Relaxed structures: amorphous SiO2/HfO2 with an oxide layer of 75% Nb and 25% Ce

Each slab has the added oxide between SiO2 below and HfO2 above. Learned potentials melted, quenched and relaxed it. DFT then relaxed only its middle, for up to 12 steps.

A slab (Ce2Hf24Nb6O115Si24), relaxed in r2SCAN:
171
Lattice="10.5 0 0 0 10.5 0 0 0 30" pbc="T T F"
O 3.696 0.195 5.454
O 1.957 2.213 5.492
O 0.95 10.071 5.541
O 6.264 9.827 5.654
O 7.103 7.134 5.828
O 8.821 9.131 5.837
Si 2.177 0.62 5.914
O 6.562 4.452 5.922
O 9.173 5.46 5.918
O 1.336 4.87 6.008
O 0.394 7.495 6.169
Si 5.102 0.3 6.311
O 3.919 3.954 6.267
Si 7.304 8.705 6.282
Si 10.387 9.056 6.325
O 5.554 1.892 6.43
Si 2.313 3.588 6.358
Si 7.601 5.665 6.365
Si 0.138 5.901 6.519
Si 5.445 3.518 6.725
O 2.238 0.575 7.523
O 4.855 10.169 7.795
O 2.057 3.175 7.906
O 6.982 8.707 7.896
O 10.259 9.547 7.868
O 7.612 5.646 7.987
O 0.058 5.784 8.133
O 5.776 3.847 8.315
Si 1.889 1.726 8.59
O 4.657 7.613 8.7
Si 5.565 8.991 8.661
O 2.362 6.629 8.89
O 0.335 1.472 8.986
Si 6.919 4.729 9.118
Si 10.296 10.442 9.196
Si 0.98 6.002 9.398
Si 3.517 7.294 9.818
O 2.869 1.824 9.889
O 7.882 3.653 9.871
O 8.889 0.061 9.986
O 1.036 4.557 10.125
O 6.236 5.662 10.212
O 0.873 9.808 10.21
O 5.836 9.241 10.261
O 0.367 7.083 10.46
O 3.128 8.723 10.536
O 3.686 6.328 11.094
O 8.613 6.152 11.196
Si 2.026 9.599 11.298
Si 8.111 3.285 11.441
Si 2.905 1.953 11.513
Si 8.524 0.276 11.564
Si 0.632 4.049 11.598
Si 7.054 5.897 11.578
O 9.695 3.371 11.745
O 7.806 1.726 11.766
Si 10.014 6.659 11.768
Si 6.165 8.868 11.838
O 2.544 0.456 11.984
O 1.78 3.025 12.052
O 7.575 9.607 12.076
O 4.304 2.381 12.22
O 6.391 7.238 12.161
O 7.212 4.401 12.287
O 0.481 5.48 12.44
O 9.867 0.032 12.482
O 1.435 8.815 12.625
O 9.658 7.824 12.8
O 5.148 9.349 12.967
Ce 3.034 6.42 13.167
Si 10.429 9.187 13.213
O 3.987 4.622 13.508
Si 4.366 3.069 13.725
O 3.681 7.853 14.532
O 3.274 2.228 14.624
O 5.77 3.106 14.562
O 1.78 5.656 14.784
O 6.894 8.077 14.778
O 10.355 9.341 14.798
Nb 5.203 8.852 14.99
O 9.498 6.06 15.15
O 6.079 5.738 15.464
O 5.157 0.238 15.664
Nb 7.869 6.694 15.833
O 0.623 1.377 15.971
Nb 6.147 4.056 16.235
Nb 0.637 5.47 16.156
O 8.319 0.22 16.342
Ce 2.888 1.304 16.446
Nb 10.232 10.385 16.41
O 7.49 2.724 16.629
O 4.96 8.37 16.773
Hf 6.598 0.878 16.937
O 4.635 2.942 16.937
O 1.19 3.821 16.853
O 7.908 5.064 16.941
O 8.376 7.983 16.98
O 1.438 9.675 17.039
O 1.072 6.844 17.228
O 3.693 10.432 18.279
O 6.083 4.54 18.385
O 9.839 9.954 18.438
Hf 8.23 3.613 18.521
O 9.957 4.753 18.52
O 6.532 9.965 18.47
O 2.713 2.084 18.643
O 9.812 2.22 18.629
O 6.402 1.992 18.735
O 2.906 4.626 18.738
Hf 1.115 8.417 18.654
O 6.432 7.378 18.774
O 2.991 7.618 18.795
Hf 4.752 8.601 18.792
Hf 1.091 3.504 18.945
Hf 4.513 3.406 19.024
O 9.856 7.472 18.96
Hf 8.147 8.546 18.995
Nb 3.05 0.629 20.034
O 1.479 10.083 19.997
Hf 9.87 0.844 20.119
O 8.059 4.791 20.167
Hf 6.339 5.937 20.19
Hf 9.876 5.953 20.23
Hf 2.906 6.058 20.207
Hf 6.511 0.688 20.253
O 4.649 10.027 20.442
O 8.204 10.028 20.417
O 1.109 4.833 20.463
O 4.665 4.8 20.512
O 4.541 2.049 20.593
O 8.172 2.038 20.627
O 1.097 2.056 20.591
O 1.189 7.335 20.613
O 4.679 7.324 20.619
O 8.09 7.286 20.68
O 2.889 0.907 22.295
O 6.394 0.907 22.295
O 9.892 0.906 22.296
O 2.897 6.157 22.295
O 6.398 6.157 22.292
O 9.894 6.156 22.294
O 2.898 3.434 22.495
O 6.399 3.435 22.492
O 9.897 3.435 22.493
O 2.897 8.686 22.489
O 6.395 8.685 22.487
O 9.897 8.684 22.49
Hf 1.146 2.323 22.781
Hf 4.649 2.324 22.78
Hf 8.147 2.322 22.781
Hf 1.147 7.573 22.777
Hf 4.646 7.573 22.775
Hf 8.146 7.573 22.774
Hf 2.898 4.908 23.882
Hf 6.399 4.912 23.88
Hf 9.897 4.908 23.881
Hf 2.895 10.16 23.88
Hf 6.395 10.157 23.879
Hf 9.895 10.159 23.88
O 1.147 6.204 24.25
O 4.649 6.205 24.249
O 1.144 0.954 24.254
O 4.643 0.955 24.252
O 8.145 0.955 24.256
O 1.146 3.762 24.309
O 4.65 3.765 24.306
O 8.148 3.765 24.306
O 8.146 6.208 24.253
O 1.145 9.013 24.302
O 4.646 9.013 24.303
O 8.144 9.014 24.299

A slab (Ce2Hf24Nb6O115Si24), relaxed in r2SCAN:
171
Lattice="10.5 0 0 0 10.5 0 0 0 30" pbc="T T F"
O 8.274 3.358 5.336
O 6.327 1.685 5.417
O 5.627 4.313 5.651
O 10.084 5.055 5.745
O 4.597 10.316 5.777
O 1.891 0.118 5.876
Si 6.782 3.162 5.907
O 0.167 2.249 6.05
Si 9.652 3.538 6.192
O 1.067 7.062 6.198
O 9.02 7.674 6.217
O 9.786 10.264 6.177
Si 5.993 0.391 6.345
O 7.184 9.766 6.279
O 3.271 8.268 6.417
O 3.303 5.57 6.492
Si 3.222 9.884 6.497
Si 0.534 0.724 6.579
Si 10.114 6.482 6.555
Si 8.67 9.215 6.708
Si 4.653 4.762 6.917
Si 2.508 6.942 6.909
O 6.888 3.154 7.536
O 4.352 3.371 7.753
O 9.363 3.619 7.775
O 5.704 0.952 7.869
O 5.41 5.811 7.883
O 3.261 10.345 8.049
O 9.987 6.098 8.147
O 0.81 0.624 8.209
Si 5.638 2.513 8.342
O 8.748 9.251 8.329
O 2.224 7.022 8.502
Si 9.175 4.836 8.814
O 6.569 7.898 8.827
Si 2.168 0.381 9.099
O 7.698 5.417 9.078
Si 6.348 6.304 9.083
Si 7.692 8.932 9.524
O 2.523 1.723 9.857
O 5.935 2.872 9.892
O 1.805 9.405 9.902
Si 2.135 7.755 9.993
O 7.351 10.36 10.234
O 9.792 4.626 10.262
O 5.63 5.633 10.413
O 1.151 6.641 10.725
O 3.761 3.81 10.79
Si 5.331 4.096 10.82
O 8.263 8.04 10.768
O 3.496 7.786 10.928
Si 2.548 2.809 11.072
O 1.358 3.836 11.231
Si 0.479 5.215 11.212
Ce 8.263 0.808 12.033
O 5.903 8.059 11.983
Si 7.523 8.079 12.242
Si 4.328 8.36 12.197
O 2.611 1.804 12.343
O 5.833 3.781 12.317
O 4.072 9.977 12.411
O 10.44 5.369 12.7
O 7.829 9.529 12.944
O 10.312 0.943 13.033
O 8.149 6.869 13.066
Si 3.489 0.757 13.228
O 7.735 2.22 13.428
Si 5.046 3.311 13.644
O 3.876 7.627 13.592
O 4.754 1.694 13.709
O 3.642 4.155 13.722
O 0.281 7.953 13.772
Nb 9.822 6.575 14.096
O 2.516 0.305 14.441
Nb 0.62 1.274 14.643
O 5.939 3.721 14.927
O 8.731 4.59 14.867
O 1.632 2.889 15.073
Si 4.428 7.493 15.104
O 6.02 7.921 15.097
Nb 8.037 3.005 15.194
O 1.247 5.653 15.221
Nb 2.583 4.483 15.28
O 9.636 2.098 15.553
O 8.758 7.379 15.568
O 4.211 5.991 15.707
O 6.917 1.017 15.807
O 0.525 0.001 15.974
Si 7.282 7.497 16.1
O 3.715 8.601 16.1
Hf 2.172 9.76 16.734
Ce 5.681 10.462 16.721
O 3.668 3.729 16.823
Hf 5.614 4.638 16.762
O 6.809 6.156 16.852
O 3.53 0.805 17.047
O 7.237 3.358 17.028
O 7.163 8.688 17.217
O 0.707 8.374 17.457
Hf 3.448 2.347 18.392
O 1.608 1.38 18.633
O 5.587 1.559 18.563
O 5.54 4.196 18.774
O 8.96 6.896 18.803
O 2.562 9.446 18.782
O 8.985 1.61 18.854
O 1.941 3.869 18.93
O 5.292 6.924 18.94
Hf 7.298 2.863 19.048
O 9.07 4.099 18.963
O 2.281 6.859 18.952
O 5.381 9.401 18.95
Nb 0.028 8.001 19.088
O 9.001 9.306 19.081
Hf 7.201 8.1 19.207
Hf 0.177 2.77 19.312
Nb 3.755 7.95 19.48
O 3.659 1.372 20.275
Hf 1.97 0.193 20.356
Hf 5.446 0.332 20.379
Hf 8.921 0.288 20.415
Hf 2.073 5.318 20.386
Hf 5.459 5.39 20.436
Hf 8.977 5.474 20.386
O 0.281 6.528 20.443
O 7.176 1.39 20.577
O 7.214 6.58 20.577
O 0.434 9.228 20.679
O 0.222 1.33 20.752
O 7.202 4.069 20.806
O 7.175 9.364 20.841
O 0.273 4.071 20.902
O 3.78 4.175 20.876
O 3.765 6.698 20.927
O 3.734 9.342 20.926
O 1.997 5.233 22.526
O 5.498 5.237 22.528
O 8.99 5.237 22.529
O 1.997 10.482 22.522
O 5.498 10.485 22.523
O 8.989 10.486 22.523
O 2 2.707 22.717
O 5.502 2.709 22.723
O 9 2.71 22.721
O 1.999 7.956 22.719
O 5.5 7.958 22.723
O 8.998 7.959 22.721
Hf 0.25 3.822 23.009
Hf 3.75 3.822 23.009
Hf 7.25 3.827 23.012
Hf 0.25 9.07 23.005
Hf 3.751 9.071 23.006
Hf 7.249 9.076 23.009
Hf 2 1.234 24.105
Hf 5.501 1.236 24.108
Hf 8.999 1.237 24.107
Hf 2 6.485 24.109
Hf 5.501 6.486 24.113
Hf 8.998 6.487 24.112
O 0.251 2.382 24.534
O 3.749 2.381 24.535
O 7.251 2.384 24.535
O 0.248 5.191 24.48
O 3.75 5.191 24.482
O 7.247 5.193 24.49
O 0.25 7.633 24.535
O 3.749 7.633 24.536
O 7.251 7.635 24.537
O 0.247 10.441 24.474
O 3.749 10.44 24.477
O 7.248 10.442 24.485

A slab (Ce2Hf24Nb6O115Si24), relaxed in r2SCAN:
171
Lattice="10.5 0 0 0 10.5 0 0 0 30" pbc="T T F"
O 10.432 10.447 5.199
O 2.629 0.649 5.299
O 0.204 5.222 5.297
O 7.85 9.579 5.322
O 2.8 4.302 5.416
O 0.784 2.546 5.477
O 5.471 4.987 5.528
O 8.093 5.905 5.487
O 9.876 7.841 5.65
O 6.049 7.687 5.681
O 5.212 10.276 5.695
Si 1.084 0.961 5.78
Si 1.238 4.073 5.878
Si 9.383 9.387 5.892
O 4.524 2.376 6.012
Si 6.55 6.152 5.995
Si 9.622 6.257 5.997
Si 4.257 4.004 6.111
Si 6.425 9.243 6.079
Si 4.026 0.804 6.168
O 1.032 0.646 7.368
O 1.184 4.244 7.49
O 9.28 9.691 7.497
O 6.723 6.075 7.589
O 9.85 6.064 7.616
O 3.598 0.367 7.701
O 4.113 4.438 7.669
O 6.734 9.429 7.682
Si 8.024 10.09 8.445
Si 2.177 0.593 8.49
O 7.815 1.216 8.536
Si 0.467 5.274 8.51
O 1.421 6.684 8.697
O 5.628 2.714 8.815
Si 4.779 4.108 9.103
O 1.759 9.545 9.063
Si 6.502 6.432 9.168
O 1.53 1.735 9.433
Si 1.444 8.045 9.605
Si 6.812 1.888 9.666
O 5.957 5.022 9.748
O 7.968 6.88 9.718
O 5.324 7.47 9.664
O 8.29 9.49 9.899
O 0.697 4.611 9.996
O 3.489 4.316 10.071
O 10.439 7.992 10.337
O 3.441 0.741 10.432
Si 8.822 8.066 10.454
O 6.026 0.782 10.558
O 2.734 7.801 10.589
O 7.804 2.565 10.795
Si 2.06 1.455 10.919
Si 2.083 4.378 10.898
Si 4.32 7.784 10.932
Si 4.714 0.312 11.349
O 4.769 9.23 11.534
O 2.109 2.908 11.575
O 1.282 0.495 11.962
O 8.289 8.043 11.977
O 2.105 5.342 12.197
O 4.406 6.734 12.16
Si 8.458 2.482 12.294
O 10.085 2.324 12.368
O 4.385 1.116 12.715
O 8.183 3.913 12.998
O 7.911 1.253 13.247
Si 0.676 1.418 13.188
Nb 3.026 6.409 13.527
Si 8.488 7.758 13.524
O 9.41 6.414 13.695
O 2.023 1.997 13.893
Si 3.618 1.756 14.003
O 1.702 7.455 14.059
O 9.246 8.962 14.248
O 4.419 3.149 14.316
O 10.386 0.663 14.373
O 7.146 7.372 14.362
O 4.337 7.866 14.454
Nb 8.613 4.952 14.554
Nb 8.533 0.368 14.88
O 10.105 3.818 14.915
O 6.72 4.66 14.928
O 3.515 5.369 15.087
O 3.914 0.806 15.248
O 6.698 9.956 15.214
Nb 5.693 7.973 15.553
Nb 5.178 4.15 15.721
O 8.393 1.834 16.02
Ce 0.381 8.499 15.996
O 2.16 9.334 16.151
Hf 5.449 0.543 16.403
O 8.792 5.558 16.387
O 1.073 5.949 16.414
O 5.997 2.552 16.474
O 1.908 3.062 16.455
O 5.403 6.325 16.453
Nb 0.494 4.175 16.554
O 9.051 9.88 16.551
O 4.766 9.103 16.915
Ce 3.17 6.104 17.424
O 4.338 4.105 17.618
Hf 7.877 2.491 17.905
O 9.6 7.704 17.947
O 6.82 0.538 18.03
O 4.232 1.037 18.046
O 9.822 3.683 18.104
O 0.584 9.552 18.149
Hf 2.796 9.756 18.053
O 1.799 1.039 18.24
O 7.095 4.442 18.154
O 7.07 7.942 18.186
Hf 8.192 6.194 18.299
O 2.245 7.758 18.311
Hf 2.884 2.683 18.435
O 1.854 4.497 18.406
Hf 8.438 9.607 18.447
O 9.163 1.146 18.847
O 4.565 6.207 19.239
O 4.389 9.488 19.534
Hf 5.637 4.374 19.642
Hf 0.459 7.893 19.565
Hf 5.606 7.894 19.647
Hf 0.407 0.599 19.659
Hf 5.511 0.882 19.722
O 6.756 2.518 19.673
O 9.594 6 19.724
Hf 0.43 4.513 19.802
O 4.244 2.749 19.972
O 1.414 2.579 20.131
O 9.587 9.373 20.109
O 6.993 6.118 20.177
O 1.554 6.15 20.213
O 1.764 9.57 20.227
O 6.883 9.73 20.172
O 5.686 4.546 21.735
O 5.7 7.88 21.659
O 0.462 0.797 21.821
O 0.519 4.333 21.82
O 0.473 7.814 21.847
O 2.997 7.865 21.895
O 3.014 0.747 22.04
O 5.809 0.899 21.952
O 3.074 4.403 21.954
Hf 2.174 2.61 22.182
O 8.269 4.103 22.244
Hf 1.967 6.065 22.2
Hf 7.001 9.56 22.188
Hf 1.885 9.561 22.265
Hf 7.21 5.93 22.371
O 8.245 7.955 22.415
O 8.32 0.471 22.84
Hf 7.121 2.408 23.33
Hf 4.484 7.838 23.309
Hf 9.848 4.289 23.428
Hf 4.604 4.539 23.463
Hf 9.906 7.63 23.466
Hf 4.536 0.651 23.562
Hf 10.081 0.951 23.561
O 3.76 2.615 23.632
O 0.845 2.615 23.707
O 5.832 6.367 23.745
O 0.654 6.041 23.77
O 3.341 6.156 23.799
O 5.779 9.374 23.758
O 8.714 5.981 23.889
O 0.252 9.526 23.914
O 3.229 9.498 23.871
O 6.292 3.894 24.249
O 8.931 2.561 24.27
O 6.062 1.342 24.57

A slab (Ce2Hf24Nb6O115Si24), relaxed in r2SCAN:
171
Lattice="10.5 0 0 0 10.5 0 0 0 30" pbc="T T F"
O 8.019 7.15 5.439
O 6.321 9.27 5.545
O 5.318 6.712 5.691
O 4.869 4.063 5.832
O 8.17 0.663 5.895
Si 6.573 7.713 6.018
O 5.598 1.404 6.067
O 0.346 6.641 6.087
O 3.066 2.214 6.245
Si 6.651 0.181 6.332
O 2.818 5.676 6.338
Si 4.449 5.534 6.432
O 0.367 1.914 6.483
Si 9.285 6.987 6.478
Si 4.62 2.615 6.564
O 8.524 3.012 6.664
Si 9.27 1.555 6.76
O 1.88 10.378 6.81
Si 1.857 1.486 7.042
Si 1.638 6.504 7.088
O 9.398 8.479 7.13
O 8.886 5.684 7.36
O 2.342 7.92 7.408
O 6.735 7.722 7.637
Si 8.494 4.187 7.777
O 6.513 10.289 7.93
O 4.791 5.529 8.027
Si 1.972 9.331 8.043
O 9.37 0.597 8.083
O 4.869 2.918 8.166
Si 9.541 9.507 8.386
O 7.057 4.287 8.477
O 2.27 1.735 8.63
O 1.124 5.967 8.555
Si 6.81 8.898 8.747
O 9.59 3.572 8.805
Si 5.484 4.293 8.822
O 0.569 9.319 8.88
O 3.149 9.835 9.035
O 8.324 9.059 9.351
Si 2.916 0.803 9.816
O 5.764 8.745 9.956
Si 1.28 5.701 10.111
O 4.306 1.406 10.45
O 5.49 3.874 10.392
Si 9.51 3.94 10.429
O 10.288 5.359 10.627
O 2.197 4.47 10.739
O 1.867 7 10.748
O 1.748 0.817 10.971
O 8.041 4.065 11.033
O 5.096 6.441 11.046
O 7.804 6.832 11.034
Si 5.467 2.331 11.164
Si 5.031 8.059 11.231
O 6.92 1.536 11.3
O 10.393 2.979 11.44
O 3.539 8.688 11.43
Nb 6.803 5.531 11.511
O 9.514 0.509 11.581
O 0.858 9.035 11.796
Si 0.582 0.121 11.889
Si 2.136 8.058 11.907
Si 8.125 0.976 12.34
Nb 1.333 3.864 12.339
O 5.095 2.918 12.593
O 5.656 8.451 12.673
O 7.511 10.206 13.12
O 0.805 5.317 13.302
O 6.809 5.526 13.386
O 2.219 7.405 13.401
O 4.215 0.417 13.477
O 0.88 0.453 13.451
O 2.413 2.923 13.45
O 8.459 1.996 13.59
Nb 5.747 9.944 13.846
Hf 4.231 2.296 14.283
O 6.14 1.465 14.719
O 0.18 8.489 14.709
Si 6.409 4.899 14.81
Nb 1.049 6.706 14.803
Si 0.913 10.041 14.784
O 4.925 4.204 14.929
Si 7.602 2.163 14.989
O 7.482 3.766 15.21
O 2.394 9.696 15.347
O 5.557 9.207 15.478
O 10.205 5.537 15.587
O 2.206 5.457 15.769
O 0.006 0.22 15.929
O 6.282 6.07 15.89
O 8.274 8.396 16.281
O 8.099 1.59 16.412
O 3.826 2.266 16.36
O 4.122 7.279 16.873
O 1.089 7.555 16.877
Hf 9.989 9.015 16.948
Nb 0.702 4.727 17.024
Ce 4.283 5.163 17.044
Ce 6.428 7.975 17.095
Hf 2.898 8.901 17.115
O 0.751 2.928 17.184
O 4.175 10.273 17.776
Nb 4.131 1.663 18.096
O 1.389 9.991 18.152
Hf 7.771 1.233 18.324
O 5.968 5.556 18.34
O 6.896 9.886 18.29
O 10.046 5.281 18.41
O 2.12 5.385 18.361
O 9.476 0.029 18.454
O 5.901 1.889 18.644
O 9.668 7.948 18.69
Hf 0.547 1.466 18.826
O 3.823 3.573 18.767
O 2.718 8.086 19.097
O 2.59 1.34 19.216
O 9.095 2.575 19.185
Hf 0.937 7.085 19.152
O 5.428 7.931 19.336
O 0.931 3.164 20.038
Hf 2.594 4.345 20.14
Hf 6.108 6.251 20.138
Hf 2.363 9.796 20.132
Hf 9.605 4.263 20.162
Hf 9.319 9.258 20.249
Hf 6.126 9.588 20.174
O 7.637 8.149 20.542
O 7.809 0.312 20.584
O 0.603 0.42 20.614
O 7.912 5.351 20.607
O 0.827 5.621 20.647
O 0.724 8.416 20.616
O 4.238 5.586 20.68
O 4.295 10.438 20.651
O 2.535 4.316 22.314
O 6.03 4.317 22.317
O 9.54 4.32 22.317
O 2.53 9.567 22.309
O 6.04 9.568 22.31
O 9.535 9.569 22.309
O 2.539 1.595 22.497
O 6.033 1.596 22.503
O 9.536 1.595 22.503
O 2.536 6.841 22.507
O 6.035 6.843 22.505
O 9.533 6.844 22.505
Hf 0.787 0.476 22.79
Hf 4.285 0.478 22.788
Hf 7.785 0.478 22.791
Hf 0.784 5.725 22.799
Hf 4.285 5.724 22.799
Hf 7.784 5.728 22.797
Hf 2.538 3.06 23.895
Hf 6.034 3.061 23.898
Hf 9.538 3.061 23.896
Hf 2.535 8.311 23.894
Hf 6.036 8.312 23.893
Hf 9.535 8.315 23.894
O 0.789 1.911 24.316
O 4.285 1.908 24.323
O 7.785 1.914 24.319
O 0.79 4.353 24.274
O 4.281 4.351 24.273
O 7.785 4.354 24.267
O 0.783 7.163 24.322
O 4.287 7.161 24.325
O 7.783 7.164 24.323
O 0.784 9.605 24.265
O 4.283 9.602 24.256
O 7.787 9.607 24.265

A slab (Ce2Hf24Nb6O115Si24), relaxed in r2SCAN:
171
Lattice="10.5 0 0 0 10.5 0 0 0 30" pbc="T T F"
O 5.676 0.878 5.285
O 5.989 3.707 5.417
O 4.788 8.552 5.501
O 7.83 5.786 5.693
O 5.156 6.067 6.048
O -0.001 6.681 6.14
Si 5.198 10.013 6.104
Si 5.959 2.256 6.168
Si 6.423 5.077 6.194
O 2.629 6.923 6.18
Si 4.192 7.309 6.407
Si 8.938 6.659 6.548
O 8.448 8.192 6.541
O 2.158 2.069 6.562
O 1.403 4.589 6.557
O 8.978 0.225 6.776
O 7.445 2.252 6.791
O 3.774 10.405 6.774
Si 1.363 6.176 6.88
O 10.113 2.678 7.083
O 6.44 9.789 7.125
Si 1.163 3.161 7.243
O 4.737 2.256 7.268
Si 8.029 9.513 7.333
Si 3.377 1.341 7.357
Si 8.837 1.728 7.388
O 6.666 4.734 7.788
O 4.245 7.67 8.005
O 8.926 6.031 8.058
O 1.363 6.406 8.508
O 6.693 7.176 8.629
O 1.999 8.932 8.601
Si 7.486 5.762 8.742
O 1.645 3.34 8.799
O 2.813 1.052 8.855
O 8.263 9.516 8.944
O 8.643 1.626 8.996
Si 5.213 7.354 9.245
O 0.349 0.181 9.339
Si 1.947 10.325 9.448
Si 1.635 7.636 9.495
Si 9.23 0.204 9.599
O 4.861 5.893 9.976
O 7.816 5.179 10.218
Si 1.217 3.745 10.317
O 5.026 8.553 10.342
O 2.764 7.073 10.474
O 0.481 8.121 10.521
O 10.442 4.77 10.604
O 2.598 4.417 10.834
O 2.705 9.934 10.841
Si 3.544 5.732 10.948
O 0.723 2.38 11.1
O 9.132 0.495 11.178
Si 8.938 4.66 11.264
Si 4.124 9.366 11.466
O 8.762 3.097 11.691
Si 9.811 1.86 11.756
O 4.974 0.152 11.955
Si 0.471 8.21 12.151
O 9.442 7.806 12.407
O 3.835 5.926 12.519
O 8.661 5.37 12.723
O 0.692 9.711 12.741
O 3.804 8.497 12.81
O 1.519 7.22 12.863
O 6.31 2.569 13.082
O 9.997 1.502 13.316
Si 3.087 7.125 13.369
Si 8.809 6.822 13.502
Nb 5.619 0.962 13.573
Si 0.124 0.109 13.945
O 7.096 10.392 13.875
O 7.459 7.531 14.034
O 3.961 0.924 14.577
Ce 7.889 3.107 14.671
O 9.793 6.712 14.761
O 3.114 6.769 14.932
O 9.553 9.86 14.913
O 1.194 0.635 15.033
Nb 7.594 8.983 15.334
O 2.775 3.399 15.407
O 6.354 1.822 15.54
O 9.237 2.243 15.842
Nb 2.733 1.709 15.886
O 8.086 4.879 15.949
O 5.845 9.238 15.88
O 0.371 4.75 16.303
Nb 9.503 5.957 16.538
Ce 2.414 5.491 16.642
Hf 10.01 0.601 16.724
O 8.179 7.824 16.737
O 7.972 10.454 16.789
Hf 5.975 0.45 16.971
O 1.218 1.899 17.2
O 0.757 7.121 17.224
O 4.115 1.387 17.255
O 0.848 9.727 17.427
O 4.149 4.092 17.659
O 9.067 6.272 18.428
O 9.533 1.3 18.625
O 6.351 1.614 18.625
O 1.863 4.587 18.572
O 2.904 6.981 18.551
Nb 1.175 8.355 18.614
O 6.053 9.481 18.66
O 6.082 6.886 18.791
Nb 4.615 2.893 18.904
O 9.634 3.888 18.917
Hf 7.884 7.923 18.928
O 2.894 9.481 18.912
Hf 0.866 2.788 19.009
O 6.386 4.016 18.979
O 9.719 8.857 19.056
O 2.802 2.244 19.337
Hf 8 2.779 19.313
Hf 4.479 8.086 19.263
O 0.823 6.717 20.132
Hf 2.518 5.552 20.25
Hf 6.157 5.504 20.33
Hf 9.68 5.458 20.284
Hf 9.728 10.491 20.324
Hf 6.255 0.191 20.365
Hf 2.727 0.412 20.387
O 0.829 1.332 20.452
O 4.624 1.325 20.489
O 4.362 4.095 20.557
O 4.353 6.611 20.634
O 7.937 6.622 20.55
O 7.986 1.328 20.666
O 7.861 9.284 20.685
O 1.044 9.383 20.71
O 0.937 4.157 20.819
O 4.563 9.323 20.846
O 7.991 4.091 20.853
O 2.7 5.23 22.436
O 6.198 5.234 22.435
O 9.691 5.234 22.436
O 2.699 10.48 22.436
O 6.199 10.484 22.437
O 9.692 10.485 22.438
O 2.704 2.705 22.628
O 6.204 2.707 22.633
O 9.703 2.709 22.634
O 2.704 7.955 22.629
O 6.205 7.958 22.634
O 9.702 7.959 22.634
Hf 0.954 3.821 22.92
Hf 4.453 3.822 22.92
Hf 7.952 3.824 22.923
Hf 0.954 9.071 22.921
Hf 4.455 9.072 22.922
Hf 7.952 9.075 22.925
Hf 2.704 1.235 24.02
Hf 6.204 1.237 24.023
Hf 9.702 1.238 24.022
Hf 2.704 6.484 24.018
Hf 6.204 6.485 24.022
Hf 9.702 6.488 24.021
O 0.956 2.383 24.447
O 4.452 2.384 24.447
O 7.955 2.387 24.449
O 0.95 5.192 24.388
O 4.453 5.191 24.392
O 7.949 5.194 24.395
O 0.956 7.633 24.446
O 4.453 7.633 24.447
O 7.955 7.636 24.449
O 0.95 10.442 24.39
O 4.454 10.442 24.393
O 7.949 10.445 24.397
